Relaxed structures from a DFT study of P on C's site at the intrinsic stacking fault on (111) in SiC (F-43m)

They can include metastable forms, forms that only their symmetry keeps from distorting, and reference structures, such as a clean host or a free molecule. Many lattices were held, and may come from another functional. Learned potentials proposed many of the starting structures, and made any amorphous part.

A periodic cell with the fault and a point defect at one site (131 C, 1 P and 132 Si atoms, charge +1), relaxed in r2SCAN:
264
Lattice="9.2362 -5.3325 0 0 10.6651 0 0 0 27.6685" pbc="T T T"
C 4.619 -2.667 1.876
C 7.697 -2.666 1.876
C 0.001 0 1.875
C 3.08 -0.001 1.875
C 6.158 0 1.876
C 1.54 2.666 1.875
C 4.619 2.666 1.876
C 7.698 2.666 1.875
C 0.001 5.332 1.875
C 3.08 5.332 1.876
C 6.158 5.332 1.875
C 1.54 7.998 1.876
Si 6.158 -3.555 2.499
Si 1.54 -0.889 2.498
Si 4.619 -0.889 2.498
Si 7.697 -0.889 2.499
Si 0.001 1.777 2.498
Si 3.079 1.777 2.498
Si 6.159 1.777 2.499
Si 1.54 4.443 2.498
Si 4.619 4.444 2.499
Si 7.698 4.444 2.498
Si 0.001 7.11 2.499
Si 3.08 7.109 2.499
C 6.157 -3.555 4.386
C 1.54 -0.889 4.384
C 4.618 -0.889 4.384
C 7.697 -0.888 4.386
C 0 1.778 4.384
C 3.079 1.777 4.384
C 6.159 1.778 4.386
C 1.54 4.443 4.384
C 4.619 4.444 4.386
C 7.698 4.444 4.384
C 0.001 7.109 4.386
C 3.079 7.109 4.386
Si 7.697 -4.444 5.005
Si 3.079 -1.779 5.005
Si 6.156 -1.777 5.005
Si 1.54 0.888 5.004
Si 4.619 0.889 5.005
Si 7.697 0.889 5.008
Si 0 3.555 5.005
Si 3.08 3.555 5.005
Si 6.16 3.556 5.005
Si 1.54 6.219 5.005
Si 4.619 6.221 5.008
Si 0 8.887 5.005
C 7.696 -4.442 6.894
C 6.153 -1.775 6.894
C 9.235 -1.777 6.893
C 1.54 0.889 6.893
C 4.62 0.89 6.894
C 7.697 0.889 6.9
C 3.081 3.555 6.893
C 6.162 3.558 6.894
C 1.54 6.216 6.894
C 4.618 6.221 6.9
C 0.001 8.886 6.893
C 3.079 8.885 6.894
Si 4.617 -2.666 7.518
Si 7.691 -2.663 7.507
Si 3.081 -0.001 7.508
Si 6.157 0.001 7.518
Si 1.54 2.668 7.508
Si 4.624 2.67 7.507
Si 7.699 2.667 7.518
Si 0 5.331 7.518
Si 3.079 5.33 7.518
Si 6.159 5.334 7.518
Si 9.235 5.332 7.508
Si 1.54 7.992 7.507
C 4.615 -2.665 9.412
C 7.684 -2.659 9.394
C 3.081 -0.001 9.4
C 6.155 0.002 9.412
C 1.54 2.668 9.399
C 4.631 2.674 9.394
C 7.7 2.667 9.412
C 0 5.329 9.412
C 3.08 5.329 9.412
C 6.16 5.335 9.412
C 9.235 5.332 9.399
C 1.54 7.984 9.394
Si 6.154 -3.552 10.029
Si 9.218 -3.544 9.99
Si 4.617 -0.888 10.032
Si 7.693 -0.887 10.029
Si 3.098 1.788 9.99
Si 6.161 1.78 10.029
Si 1.54 4.442 10.032
Si 4.623 4.445 10.029
Si 7.698 4.445 10.032
Si 0.001 7.106 10.029
Si 3.079 7.105 10.029
Si 1.54 9.755 9.99
C 6.155 -3.551 11.924
C 9.21 -3.54 11.876
C 4.615 -0.887 11.931
C 7.692 -0.888 11.924
C 3.105 1.792 11.876
C 6.161 1.781 11.924
C 1.54 4.44 11.932
C 4.623 4.444 11.924
C 7.701 4.446 11.931
C 0.002 7.106 11.924
C 3.077 7.105 11.924
C 1.54 9.746 11.876
Si 1.539 0.889 12.293
Si 9.229 -1.772 12.548
Si 4.627 0.892 12.548
Si 9.235 3.546 12.548
Si 3.086 3.561 12.548
Si 7.689 6.225 12.548
Si 3.081 8.878 12.548
Si 6.155 -1.776 12.559
Si 7.697 0.889 12.552
Si 6.161 3.556 12.559
Si 1.54 6.218 12.559
Si 4.619 6.221 12.552
P 1.539 0.889 14.446
C 7.697 0.889 14.447
C 4.619 6.221 14.447
C 6.15 -1.773 14.457
C 9.209 -1.738 14.454
C 4.667 0.893 14.454
C 9.217 3.511 14.454
C 3.107 3.594 14.454
C 6.166 3.559 14.458
C 1.54 6.212 14.458
C 7.649 6.225 14.454
C 3.1 8.844 14.454
Si 4.619 -0.889 15.101
Si 7.673 -0.862 15.093
Si 9.226 1.742 15.093
Si 6.194 1.785 15.093
Si 1.54 4.444 15.101
Si 7.698 4.444 15.101
Si 4.643 4.471 15.093
Si 3.091 7.075 15.093
Si 6.122 7.118 15.093
Si 9.031 -3.436 15.178
Si 3.285 1.896 15.178
Si 1.54 9.539 15.178
C 9.21 -3.54 17.025
C 4.615 -0.887 16.991
C 7.693 -0.884 16.985
C 3.106 1.792 17.025
C 6.165 1.779 16.985
C 1.54 4.439 16.991
C 4.624 4.448 16.985
C 7.702 4.446 16.991
C -0.001 7.103 16.985
C 3.081 7.103 16.985
C 6.152 7.112 16.985
C 1.541 9.745 17.025
Si 6.157 -1.777 17.621
Si 9.231 -1.76 17.641
Si 1.54 0.889 17.614
Si 4.638 0.885 17.641
Si 7.698 0.888 17.625
Si 9.225 3.54 17.641
Si 3.086 3.573 17.641
Si 6.16 3.555 17.622
Si 1.54 6.219 17.622
Si 4.619 6.221 17.625
Si 7.679 6.217 17.641
Si 3.092 8.872 17.641
C 6.16 -1.778 19.5
C 1.541 0.888 19.492
C 4.625 0.886 19.511
C 7.698 0.888 19.503
C 0 3.561 19.511
C 3.082 3.561 19.511
C 6.158 3.554 19.501
C 9.233 3.55 19.511
C 1.541 6.221 19.501
C 4.62 6.221 19.503
C 7.692 6.219 19.511
C 3.085 8.883 19.511
Si 4.624 -2.669 20.14
Si 7.697 -2.666 20.138
Si 3.082 -0.002 20.134
Si 6.163 -0.003 20.14
Si 1.541 2.668 20.134
Si 4.621 2.667 20.138
Si 7.694 2.664 20.14
Si 0.002 5.336 20.14
Si 3.08 5.336 20.14
Si 6.155 5.33 20.14
Si 1.541 7.996 20.138
Si 0 10.663 20.134
C 4.622 -2.668 22.017
C 7.699 -2.667 22.016
C 0.003 0 22.012
C 3.08 0 22.013
C 6.161 -0.002 22.017
C 1.541 2.665 22.012
C 4.62 2.666 22.016
C 7.697 2.665 22.017
C 0.002 5.333 22.017
C 3.081 5.333 22.017
C 6.158 5.331 22.017
C 1.541 7.998 22.016
Si 6.16 -3.556 22.646
Si 1.541 -0.89 22.644
Si 4.62 -0.89 22.645
Si 7.699 -0.889 22.646
Si 0.002 1.777 22.644
Si 3.081 1.777 22.644
Si 6.159 1.776 22.646
Si 1.541 4.444 22.645
Si 4.619 4.443 22.647
Si 7.699 4.443 22.644
Si 0.002 7.11 22.646
Si 3.081 7.11 22.646
C 6.159 -3.556 24.526
C 1.541 -0.889 24.524
C 4.62 -0.889 24.525
C 7.699 -0.889 24.526
C 0.002 1.777 24.524
C 3.08 1.777 24.524
C 6.159 1.777 24.526
C 1.541 4.443 24.525
C 4.62 4.443 24.526
C 7.699 4.443 24.524
C 0.002 7.11 24.526
C 3.081 7.109 24.526
Si 7.699 -4.444 25.152
Si 3.08 -1.778 25.152
Si 6.159 -1.778 25.153
Si 1.541 0.888 25.152
Si 4.62 0.888 25.152
Si 7.699 0.888 25.153
Si 0.002 3.554 25.152
Si 3.08 3.554 25.152
Si 6.159 3.554 25.152
Si 1.541 6.221 25.152
Si 4.62 6.22 25.153
Si 0.002 8.887 25.152
C 7.698 -4.444 27.034
C 3.08 -1.778 27.034
C 6.159 -1.778 27.035
C 1.541 0.888 27.034
C 4.619 0.888 27.034
C 7.698 0.888 27.035
C 0.001 3.554 27.034
C 3.08 3.554 27.034
C 6.159 3.554 27.035
C 1.541 6.221 27.035
C 4.619 6.221 27.035
C 0.002 8.887 27.034
Si 4.619 -2.667 27.66
Si 7.698 -2.667 27.66
Si 0.001 -0.001 27.659
Si 3.08 -0.001 27.659
Si 6.159 0 27.66
Si 1.54 2.666 27.659
Si 4.619 2.666 27.66
Si 7.698 2.666 27.66
Si 0.001 5.332 27.66
Si 3.08 5.332 27.66
Si 6.159 5.332 27.66
Si 1.541 7.998 27.66

A periodic cell with the fault and a point defect at one site (131 C, 1 P and 132 Si atoms, charge +1), relaxed in r2SCAN:
264
Lattice="9.2362 -5.3325 0 0 10.6651 0 0 0 27.6685" pbc="T T T"
Si 4.619 -2.667 -0.002
Si 7.698 -2.668 -0.002
Si 0.001 -0.001 -0.003
Si 3.08 -0.001 -0.001
Si 6.159 -0.001 -0.002
Si 1.541 2.665 -0.001
Si 4.619 2.665 -0.001
Si 7.698 2.665 -0.002
Si 0.001 5.331 -0.002
Si 3.08 5.331 -0.003
Si 6.158 5.331 -0.002
Si 1.54 7.998 -0.002
C 4.619 -2.668 1.881
C 7.698 -2.668 1.881
C 0.001 -0.001 1.88
C 3.08 -0.001 1.881
C 6.158 -0.001 1.88
C 1.541 2.665 1.881
C 4.619 2.665 1.881
C 7.698 2.665 1.881
C 0.001 5.332 1.881
C 3.08 5.331 1.88
C 6.158 5.331 1.881
C 1.54 7.998 1.881
Si 6.158 -3.556 2.506
Si 1.54 -0.89 2.506
Si 4.619 -0.89 2.506
Si 7.698 -0.89 2.506
Si 0.001 1.776 2.506
Si 3.08 1.776 2.507
Si 6.158 1.776 2.506
Si 1.54 4.443 2.506
Si 4.619 4.443 2.506
Si 7.698 4.443 2.506
Si 0.001 7.109 2.506
Si 3.08 7.109 2.506
C 6.158 -3.556 4.391
C 1.54 -0.89 4.39
C 4.619 -0.89 4.39
C 7.697 -0.89 4.39
C 0.001 1.777 4.39
C 3.079 1.776 4.391
C 6.158 1.777 4.39
C 1.54 4.443 4.39
C 4.619 4.443 4.39
C 7.698 4.443 4.39
C 0.001 7.109 4.391
C 3.079 7.109 4.39
Si 7.698 -4.445 5.013
Si 3.079 -1.779 5.013
Si 6.158 -1.778 5.013
Si 1.54 0.888 5.013
Si 4.619 0.888 5.013
Si 7.697 0.888 5.013
Si 0.001 3.554 5.013
Si 3.079 3.554 5.013
Si 6.158 3.554 5.013
Si 1.54 6.22 5.013
Si 4.619 6.22 5.013
Si 0.001 8.887 5.013
C 7.698 -4.444 6.9
C 3.079 -1.779 6.9
C 6.157 -1.778 6.9
C 1.539 0.888 6.901
C 4.619 0.888 6.901
C 7.697 0.889 6.9
C 0 3.555 6.9
C 3.079 3.555 6.901
C 6.158 3.555 6.9
C 1.54 6.22 6.9
C 4.619 6.22 6.9
C 0.001 8.887 6.9
Si 7.696 -2.666 7.52
Si 0 -0.001 7.521
Si 3.079 -0.001 7.52
Si 6.158 -0.001 7.521
Si 1.539 2.666 7.52
Si 4.619 2.666 7.52
Si 7.698 2.666 7.52
Si -0.001 5.333 7.52
Si 3.079 5.332 7.521
Si 6.159 5.332 7.52
Si 1.54 7.997 7.52
Si 4.618 7.997 7.52
C 7.694 -2.665 9.408
C 0 0 9.411
C 3.079 -0.002 9.41
C 6.158 0 9.411
C 9.234 0.001 9.408
C 1.538 2.667 9.41
C 4.619 2.667 9.41
C 7.699 2.668 9.408
C 3.079 5.332 9.411
C 6.16 5.334 9.408
C 1.54 7.996 9.408
C 4.618 7.996 9.408
Si 6.158 -3.555 10.03
Si 9.232 -3.553 10.024
Si 4.619 -0.894 10.024
Si 7.697 -0.889 10.031
Si 3.079 1.777 10.025
Si 6.162 1.779 10.024
Si 1.535 4.446 10.024
Si 4.622 4.446 10.024
Si 7.697 4.444 10.031
Si 0 7.11 10.03
Si 3.079 7.11 10.031
Si 1.539 9.771 10.024
C 6.157 -3.555 11.922
C 9.227 -3.552 11.913
C 4.62 -0.898 11.913
C 7.698 -0.889 11.924
C 3.079 1.777 11.922
C 6.167 1.78 11.913
C 1.532 4.45 11.913
C 4.625 4.45 11.913
C 7.696 4.443 11.924
C 0 7.11 11.922
C 3.079 7.111 11.924
C 1.538 9.767 11.913
Si 3.079 -1.778 12.548
Si 6.161 -1.78 12.548
Si 1.518 0.876 12.511
Si 4.639 0.876 12.511
Si 7.701 0.887 12.548
Si 0 3.555 12.548
Si 3.079 3.579 12.511
Si 6.157 3.555 12.548
Si 9.233 3.552 12.548
Si 1.539 6.225 12.548
Si 4.619 6.225 12.548
Si 7.693 6.22 12.548
C 6.162 -1.78 14.446
C 1.512 0.873 14.401
C 4.645 0.873 14.401
C 7.701 0.886 14.446
C 3.079 3.586 14.401
C 9.232 3.553 14.446
C 1.54 6.226 14.446
C 4.618 6.226 14.446
C 7.693 6.218 14.446
C 3.079 -1.774 14.453
C 0.004 3.553 14.453
C 6.154 3.553 14.453
Si 3.079 1.777 14.805
Si 6.157 -3.555 15.075
Si 9.227 -3.559 15.07
Si 4.626 -0.895 15.07
Si 7.699 -0.89 15.078
Si 6.167 1.773 15.07
Si 7.695 4.442 15.078
Si 1.538 4.454 15.07
Si 4.62 4.454 15.07
Si 0 7.11 15.075
Si 3.079 7.112 15.078
Si 1.532 9.77 15.07
C 6.158 -3.556 16.972
C 9.188 -3.56 16.975
C 4.646 -0.929 16.975
C 7.705 -0.894 16.976
P 3.079 1.777 16.966
C 6.206 1.773 16.975
C 7.69 4.439 16.976
C 1.52 4.487 16.975
C 4.638 4.487 16.975
C 0.001 7.109 16.972
C 3.079 7.118 16.975
C 1.511 9.737 16.975
Si 6.184 -1.803 17.61
Si 7.732 0.878 17.61
Si 9.211 3.529 17.61
Si -0.001 3.555 17.613
Si 6.159 3.555 17.613
Si 7.663 6.211 17.61
Si 1.531 6.256 17.61
Si 4.627 6.256 17.61
Si 3.079 8.886 17.613
Si 1.335 0.77 17.696
Si 4.823 0.77 17.696
Si 3.079 3.79 17.696
C 3.079 -1.776 19.494
C 6.165 -1.781 19.497
C 1.514 0.873 19.54
C 4.645 0.873 19.54
C 7.704 0.883 19.497
C 0.002 3.553 19.494
C 3.079 3.584 19.539
C 6.156 3.553 19.494
C 9.229 3.551 19.497
C 1.541 6.229 19.497
C 4.618 6.228 19.497
C 7.691 6.216 19.497
Si 4.622 -2.662 20.133
Si 7.7 -2.672 20.133
Si 3.079 -0.011 20.141
Si 1.53 2.671 20.141
Si 4.628 2.671 20.141
Si 7.695 2.661 20.133
Si 0.006 5.332 20.133
Si 6.152 5.332 20.133
Si 1.537 8.003 20.133
Si 6.184 -0.016 20.163
Si 9.211 5.317 20.163
Si 3.079 5.361 20.163
C 4.619 -2.664 22.013
C 7.7 -2.669 22.013
C 3.079 -0.001 22.017
C 6.168 -0.006 22.03
C 1.54 2.665 22.017
C 4.619 2.665 22.017
C 7.695 2.663 22.013
C 0.004 5.33 22.013
C 3.079 5.342 22.03
C 6.155 5.33 22.013
C 9.228 5.326 22.03
C 1.54 8.001 22.013
Si 6.158 -3.556 22.645
Si 3.079 1.777 22.648
Si 0.001 7.109 22.645
Si 4.621 -0.89 22.651
Si 7.705 -0.894 22.654
Si -0.001 1.775 22.651
Si 6.16 1.775 22.651
Si 1.54 4.445 22.651
Si 4.619 4.445 22.651
Si 7.69 4.438 22.654
Si 3.079 7.118 22.654
Si 1.538 9.775 22.651
C 6.158 -3.556 24.525
C 1.54 -0.89 24.529
C 4.619 -0.89 24.529
C 7.701 -0.892 24.531
C 0.001 1.776 24.529
C 3.08 1.776 24.527
C 6.158 1.776 24.529
C 1.54 4.443 24.529
C 4.619 4.443 24.529
C 7.694 4.441 24.531
C 0.001 7.109 24.525
C 3.08 7.113 24.531
Si 3.08 -1.777 25.161
Si 6.159 -1.779 25.158
Si 1.54 0.888 25.158
Si 4.619 0.888 25.158
Si 7.699 0.887 25.158
Si 0.002 3.553 25.161
Si 3.08 3.554 25.158
Si 6.157 3.553 25.161
Si 1.54 6.221 25.158
Si 4.619 6.221 25.158
Si 7.697 6.22 25.158
Si 0 8.886 25.158
C 7.698 -4.445 27.038
C 3.08 -1.778 27.041
C 6.159 -1.779 27.038
C 1.54 0.888 27.039
C 4.619 0.888 27.039
C 7.698 0.888 27.038
C 0.002 3.553 27.041
C 3.08 3.554 27.039
C 6.158 3.553 27.041
C 1.54 6.22 27.038
C 4.619 6.22 27.038
C 0.001 8.886 27.038

A periodic cell with the fault and a point defect at one site (131 C, 1 P and 132 Si atoms, charge +1), relaxed in r2SCAN:
264
Lattice="9.2362 -5.3325 0 0 10.6651 0 0 0 27.6685" pbc="T T T"
C 7.696 -2.666 1.873
C 0.001 0 1.871
C 3.079 -0.001 1.872
C 6.157 0 1.871
C 1.539 2.666 1.872
C 4.618 2.666 1.872
C 7.698 2.666 1.873
C -0.001 5.333 1.873
C 3.079 5.331 1.871
C 6.158 5.333 1.873
C 1.54 7.998 1.873
C 4.618 7.997 1.873
Si 6.158 -3.555 2.495
Si 1.539 -0.89 2.492
Si 4.618 -0.89 2.492
Si 7.695 -0.888 2.492
Si 0 1.777 2.492
Si 3.079 1.777 2.492
Si 6.158 1.777 2.492
Si 1.539 4.444 2.492
Si 4.619 4.444 2.492
Si 7.699 4.445 2.492
Si 0 7.11 2.495
Si 3.079 7.107 2.492
C 6.158 -3.555 4.385
C 9.235 -3.554 4.381
C 4.618 -0.891 4.381
C 7.693 -0.887 4.38
C 3.079 1.777 4.381
C 6.159 1.778 4.381
C 1.538 4.444 4.381
C 4.62 4.444 4.381
C 7.701 4.446 4.38
C 0 7.11 4.385
C 3.079 7.105 4.38
C 1.54 9.774 4.381
Si 7.698 -4.443 5.004
Si 6.156 -1.778 5.004
Si 9.23 -1.774 4.994
Si 1.538 0.887 4.997
Si 4.62 0.887 4.996
Si 7.696 0.889 5.004
Si 3.079 3.556 4.996
Si 6.164 3.558 4.994
Si 1.539 6.22 5.004
Si 4.619 6.22 5.004
Si 0.001 8.887 5.004
Si 3.079 8.88 4.994
C 7.699 -4.442 6.897
C 6.155 -1.778 6.897
C 9.223 -1.77 6.88
C 1.538 0.888 6.889
C 4.62 0.887 6.889
C 7.696 0.89 6.897
C 3.079 3.556 6.889
C 6.171 3.562 6.88
C 1.538 6.219 6.897
C 4.619 6.219 6.897
C 0.003 8.887 6.897
C 3.079 8.872 6.88
Si 7.694 -2.665 7.516
Si 3.079 -0.023 7.479
Si 6.159 -0.001 7.516
Si 9.233 0.002 7.516
Si 1.52 2.677 7.479
Si 4.638 2.677 7.479
Si 7.7 2.668 7.516
Si 3.079 5.333 7.516
Si 6.161 5.334 7.516
Si 1.539 7.995 7.516
Si 4.618 7.995 7.516
Si -0.001 10.664 7.516
C 7.696 -2.665 9.411
C 3.079 -0.032 9.368
C 6.16 -0.001 9.413
C 9.234 0 9.411
C 1.512 2.682 9.368
C 4.646 2.682 9.368
C 7.699 2.668 9.411
C 3.079 5.335 9.413
C 6.16 5.333 9.411
C 9.234 5.331 9.413
C 1.54 7.997 9.411
C 4.618 7.997 9.411
Si 3.079 1.777 9.773
Si 6.158 -3.555 10.034
Si 9.226 -3.561 10.031
Si 4.628 -0.895 10.031
Si 7.7 -0.891 10.041
Si 6.169 1.772 10.031
Si 7.694 4.442 10.04
Si 1.539 4.456 10.031
Si 4.619 4.456 10.031
Si 0 7.11 10.034
Si 3.079 7.114 10.041
Si 1.529 9.77 10.031
C 6.158 -3.555 11.924
C 9.188 -3.555 11.931
C 4.643 -0.931 11.931
C 7.703 -0.892 11.934
P 3.079 1.777 11.917
C 6.207 1.777 11.931
C 7.691 4.44 11.934
C 1.516 4.486 11.931
C 4.642 4.486 11.931
C 0 7.11 11.924
C 3.079 7.117 11.934
C 1.515 9.734 11.931
Si 6.181 -1.805 12.57
Si 9.234 -1.776 12.581
Si 7.732 0.883 12.57
Si 9.214 3.528 12.57
Si 6.161 3.557 12.581
Si 7.662 6.215 12.57
Si 1.527 6.255 12.57
Si 4.631 6.255 12.57
Si 3.079 8.884 12.581
Si 1.335 0.77 12.651
Si 4.824 0.77 12.652
Si 3.079 3.792 12.651
C 3.079 -1.774 14.468
C 6.162 -1.782 14.461
C 1.512 0.873 14.499
C 4.645 0.873 14.5
C 7.703 0.887 14.461
C 0.003 3.553 14.468
C 3.079 3.586 14.499
C 6.154 3.553 14.468
C 9.232 3.551 14.461
C 1.538 6.228 14.461
C 4.62 6.228 14.462
C 7.691 6.22 14.461
Si 6.158 -3.555 15.106
Si 9.218 -3.551 15.122
Si 4.624 -0.907 15.122
Si 7.698 -0.889 15.103
Si 3.079 1.778 15.092
Si 6.176 1.782 15.122
Si 7.696 4.444 15.103
Si 1.527 4.458 15.122
Si 4.631 4.458 15.122
Si 0 7.11 15.106
Si 3.079 7.111 15.103
Si 1.534 9.758 15.122
C 6.158 -3.555 16.99
C 9.231 -3.552 16.998
C 4.618 -0.894 16.998
C 7.696 -0.888 16.989
C 3.079 1.778 16.977
C 6.163 1.781 16.998
C 1.535 4.447 16.998
C 4.623 4.447 16.998
C 7.699 4.445 16.989
C 0 7.11 16.99
C 3.079 7.109 16.989
C 1.539 9.771 16.998
Si 6.16 -1.779 17.625
Si 9.232 -1.775 17.627
Si 1.539 0.888 17.619
Si 4.62 0.888 17.619
Si 7.7 0.888 17.625
Si 3.079 3.556 17.619
Si 6.162 3.558 17.627
Si 9.235 3.553 17.625
Si 1.539 6.224 17.625
Si 4.619 6.224 17.625
Si 7.695 6.221 17.625
Si 3.079 8.883 17.627
C 7.696 -4.444 19.501
C 3.079 -1.779 19.503
C 6.159 -1.778 19.501
C 1.54 0.889 19.497
C 4.618 0.889 19.497
C 7.698 0.889 19.501
C -0.001 3.556 19.502
C 3.079 3.554 19.497
C 6.159 3.556 19.503
C 1.54 6.223 19.501
C 4.618 6.222 19.501
C -0.001 8.887 19.501
Si 4.619 -2.666 20.132
Si 7.697 -2.666 20.132
Si 0 0 20.13
Si 3.079 0 20.129
Si 6.158 0 20.13
Si 1.54 2.666 20.129
Si 4.618 2.666 20.129
Si 7.697 2.666 20.132
Si 0.001 5.333 20.132
Si 3.079 5.333 20.13
Si 6.157 5.333 20.132
Si 1.539 7.999 20.132
C 4.619 -2.666 22.012
C 7.697 -2.667 22.012
C 0.001 0 22.01
C 3.079 0 22.01
C 6.157 0 22.01
C 1.54 2.666 22.01
C 4.618 2.666 22.01
C 7.697 2.666 22.012
C 0.001 5.333 22.012
C 3.079 5.332 22.01
C 6.158 5.333 22.012
C 1.539 7.999 22.012
Si 6.158 -3.555 22.64
Si 1.54 -0.889 22.638
Si 4.618 -0.889 22.638
Si 7.697 -0.889 22.639
Si 0 1.778 22.638
Si 3.079 1.778 22.638
Si 6.158 1.778 22.638
Si 1.54 4.443 22.638
Si 4.618 4.444 22.638
Si 7.697 4.444 22.639
Si 0 7.11 22.64
Si 3.079 7.11 22.639
C 6.158 -3.555 24.521
C 1.54 -0.889 24.521
C 4.618 -0.889 24.521
C 7.697 -0.889 24.521
C 0 1.777 24.521
C 3.079 1.777 24.52
C 6.158 1.777 24.521
C 1.54 4.444 24.521
C 4.618 4.444 24.521
C 7.697 4.444 24.521
C 0 7.11 24.521
C 3.079 7.11 24.521
Si 7.697 -4.444 25.146
Si 3.079 -1.778 25.146
Si 6.158 -1.778 25.146
Si 1.54 0.889 25.146
Si 4.618 0.889 25.146
Si 7.697 0.889 25.146
Si 0 3.555 25.146
Si 3.079 3.555 25.146
Si 6.158 3.555 25.146
Si 1.54 6.221 25.146
Si 4.618 6.221 25.146
Si 0 8.888 25.146
C 7.697 -4.444 27.031
C 3.079 -1.778 27.031
C 6.157 -1.778 27.031
C 1.54 0.889 27.03
C 4.618 0.889 27.031
C 7.697 0.889 27.031
C 0 3.555 27.031
C 3.079 3.554 27.03
C 6.158 3.555 27.031
C 1.539 6.221 27.031
C 4.618 6.221 27.031
C 0 8.887 27.031
Si 4.618 -2.667 27.654
Si 7.697 -2.666 27.654
Si 0.001 0 27.653
Si 3.079 0 27.654
Si 6.157 0 27.653
Si 1.539 2.666 27.654
Si 4.618 2.666 27.654
Si 7.697 2.666 27.654
Si 0 5.333 27.654
Si 3.079 5.332 27.653
Si 6.158 5.333 27.654
Si 1.54 7.998 27.654
